Relaxed structures: Fddd Ag2SO4(011) on P42/mnm SnO2(100)

1 cell of Ag2SO4(011) on 3 of SnO2(100), with [100] along [01-1]; the film is strained by +1.1% and −3.4% in the plane and +2.1% along its normal. The learned potential PET-MAD placed the film on the substrate, for up to three pairs of terminations. DFT then relaxed up to 6 Å on each side of the interface, with the rest of the substrate held and the rest of the film rigid, and the same atoms of each slab alone.

The interface (20 Ag, 88 O, 10 S and 24 Sn atoms), relaxed in r2SCAN+rVV10:
142
Lattice="3.2048 4.7519 0 -6.4097 4.7519 0 0 0 51.84" pbc="T T F"
O -0.001 1.725 6.527
O -3.206 6.477 6.527
O -0.001 6.477 6.527
Sn -1.603 2.321 7.562
Sn -4.808 7.073 7.562
Sn -1.603 7.073 7.562
O -3.205 3.425 8.421
O 0 3.425 8.421
O -3.205 8.177 8.421
O -4.809 5.725 9.079
O -1.604 5.725 9.079
O 1.601 5.725 9.079
Sn -0.001 0.005 9.964
Sn -3.206 4.757 9.964
Sn -0.001 4.757 9.964
O -4.809 3.822 10.871
O -1.604 3.822 10.871
O 1.601 3.822 10.871
O 0 1.451 11.423
O -3.205 6.203 11.423
O 0 6.203 11.423
Sn -1.602 2.376 12.335
Sn 1.602 2.376 12.335
Sn -1.602 7.128 12.335
O -3.205 3.299 13.259
O 0 3.3 13.259
O -3.205 8.052 13.259
O -4.807 5.676 13.788
O -1.602 5.676 13.788
O 1.602 5.676 13.788
Sn 0 0 14.711
Sn -3.205 4.752 14.711
Sn 0 4.752 14.711
O -4.807 3.828 15.635
O -1.602 3.828 15.635
O 1.602 3.828 15.635
O 0 1.452 16.164
O -3.205 6.204 16.164
O 0 6.204 16.164
Sn -1.602 2.376 17.087
Sn 1.602 2.376 17.087
Sn -1.602 7.128 17.087
O -3.205 3.299 18.011
O 0 3.3 18.011
O -3.205 8.052 18.011
O -4.807 5.676 18.54
O -1.602 5.676 18.54
O 1.602 5.676 18.54
Sn 0 0 19.463
Sn -3.205 4.752 19.463
Sn 0 4.752 19.463
O -4.804 3.801 20.348
O -1.605 3.816 20.366
O 1.606 3.814 20.359
O -3.222 6.178 20.939
O 0.005 1.429 20.954
O 0.021 6.163 20.958
Sn -1.583 2.389 21.849
Sn -1.606 7.111 21.803
Sn 1.597 2.412 21.853
O -3.215 3.329 22.685
O -0.007 3.424 22.675
O -3.174 8.131 22.663
O -4.801 5.815 23.388
O -1.637 5.806 23.387
O 1.651 5.833 23.458
Sn -3.208 4.666 24.184
Sn 0.002 4.786 24.238
Sn -3.175 9.424 24.215
O 1.597 3.753 24.954
O -1.598 3.907 25.095
O -4.781 4.011 25.209
O 0.061 6.124 25.929
Ag -4.409 7.193 26.571
Ag -1.037 2.655 26.78
O 2.829 4.944 26.928
O -2.102 6.218 27.081
S -0.656 6.065 27.26
O -0.368 4.772 27.936
O -4.605 5.44 27.902
O -0.075 7.172 28.075
S -6.042 5.178 28.178
O -0.231 1.653 28.815
O -2.965 8.78 29.1
Ag -2.788 4.995 29.234
Ag 1.167 3.525 29.308
Ag -1.259 7.42 30.07
Ag -1.734 1.567 30.558
O -1.343 3.861 30.654
O -4.302 6.421 30.656
O 0.738 4.482 31.703
O -4.229 4.295 31.776
S -0.737 4.509 31.85
S -4.728 5.691 31.87
O -1.233 5.906 31.945
O 0.206 0.962 32.018
O -1.114 3.782 33.09
O -4.138 6.35 33.062
Ag 2.354 3.998 33.346
Ag -3.284 2.746 33.354
Ag 0.105 2.193 34.403
Ag -2.329 5.698 34.413
O 1.139 5.911 34.666
O -2.246 8.096 34.694
O -3.384 3.974 35.74
O 1.263 3.787 35.813
S -4.86 4.002 35.887
S 0.764 5.183 35.907
O -5.356 5.398 35.981
O -0.712 5.207 36.054
O 1.354 5.843 37.099
O -2.032 8.026 37.127
Ag -1.769 3.49 37.383
Ag -4.202 6.99 37.391
Ag -0.813 6.437 38.44
Ag -0.041 0.438 38.45
O 0.041 2.836 38.731
O -2.983 5.403 38.703
O 2.108 3.467 39.777
O -2.86 3.28 39.85
S 0.632 3.494 39.924
S -3.358 4.675 39.944
O 0.137 4.89 40.018
O -4.834 4.699 40.091
O -2.758 5.334 41.134
O 0.248 2.772 41.167
Ag -1.923 1.764 41.47
Ag -2.79 7.766 41.503
Ag -0.851 4.819 42.484
Ag -4.961 5.885 42.471
O 2.426 4.891 42.82
O -0.898 7.274 42.773
O -1.989 3.102 43.775
S -3.458 3.092 43.996
O -3.865 7.526 43.989
S 2.1 4.187 44.104
O -3.932 4.499 44.171
O 0.615 4.201 44.282
Ag -2.314 5.804 44.849
Ag -0.021 2.164 44.867
O 2.761 4.833 45.246
O -0.572 7.041 45.186

The strained slab of Fddd Ag2SO4(011) alone (20 Ag, 40 O and 10 S atoms), relaxed in r2SCAN+rVV10:
70
Lattice="3.2048 4.7519 0 -6.4097 4.7519 0 0 0 32" pbc="T T F"
O 2.917 4.367 6.667
O -0.177 6.879 6.72
Ag -1.62 3.364 7.036
Ag -3.881 7.016 7.026
O -4.548 4.981 7.636
O -0.023 4.685 7.759
S -6.033 5 7.816
O -0.069 1.662 7.941
S -0.48 6.098 7.929
O -1.945 6.112 8.186
O 0.197 6.679 9.13
O -3.157 9.034 9.092
Ag 1.032 3.288 9.421
Ag -3.077 4.371 9.416
Ag -1.148 1.413 10.422
Ag -2.003 7.432 10.454
O -4.173 6.412 10.727
O -1.162 3.852 10.76
O 0.913 4.482 11.807
O -4.055 4.294 11.88
S -0.563 4.509 11.954
S -4.554 5.69 11.974
O -1.059 5.905 12.049
O 0.38 0.962 12.122
O -0.94 3.781 13.194
O -3.963 6.35 13.166
Ag -3.11 2.745 13.458
Ag 2.528 3.997 13.45
Ag 0.279 2.192 14.507
Ag -2.154 5.697 14.517
O 1.314 5.91 14.77
O -2.072 8.095 14.798
O -3.21 3.974 15.844
O 1.437 3.787 15.917
S -4.685 4.001 15.991
S 0.938 5.182 16.011
O -5.181 5.397 16.085
O -0.537 5.206 16.158
O 1.529 5.842 17.203
O -1.857 8.025 17.231
Ag -1.594 3.489 17.487
Ag -4.028 6.989 17.495
Ag -0.638 6.436 18.544
Ag 0.133 0.437 18.554
O 0.216 2.836 18.835
O -2.809 5.402 18.807
O 2.282 3.466 19.881
O -2.686 3.279 19.954
S 0.807 3.493 20.028
S -3.184 4.674 20.047
O 0.311 4.89 20.122
O -4.66 4.698 20.195
O -2.584 5.333 21.238
O 0.422 2.771 21.271
Ag -1.749 1.764 21.574
Ag -2.616 7.765 21.607
Ag -0.677 4.818 22.588
Ag -4.787 5.884 22.575
O 2.6 4.891 22.924
O -0.724 7.273 22.877
O -1.815 3.101 23.879
S -3.284 3.092 24.1
O -3.691 7.525 24.093
S 2.274 4.186 24.208
O -3.758 4.498 24.275
O 0.789 4.201 24.386
Ag 0.153 2.163 24.971
Ag -2.139 5.803 24.953
O 2.935 4.833 25.35
O -0.398 7.04 25.29
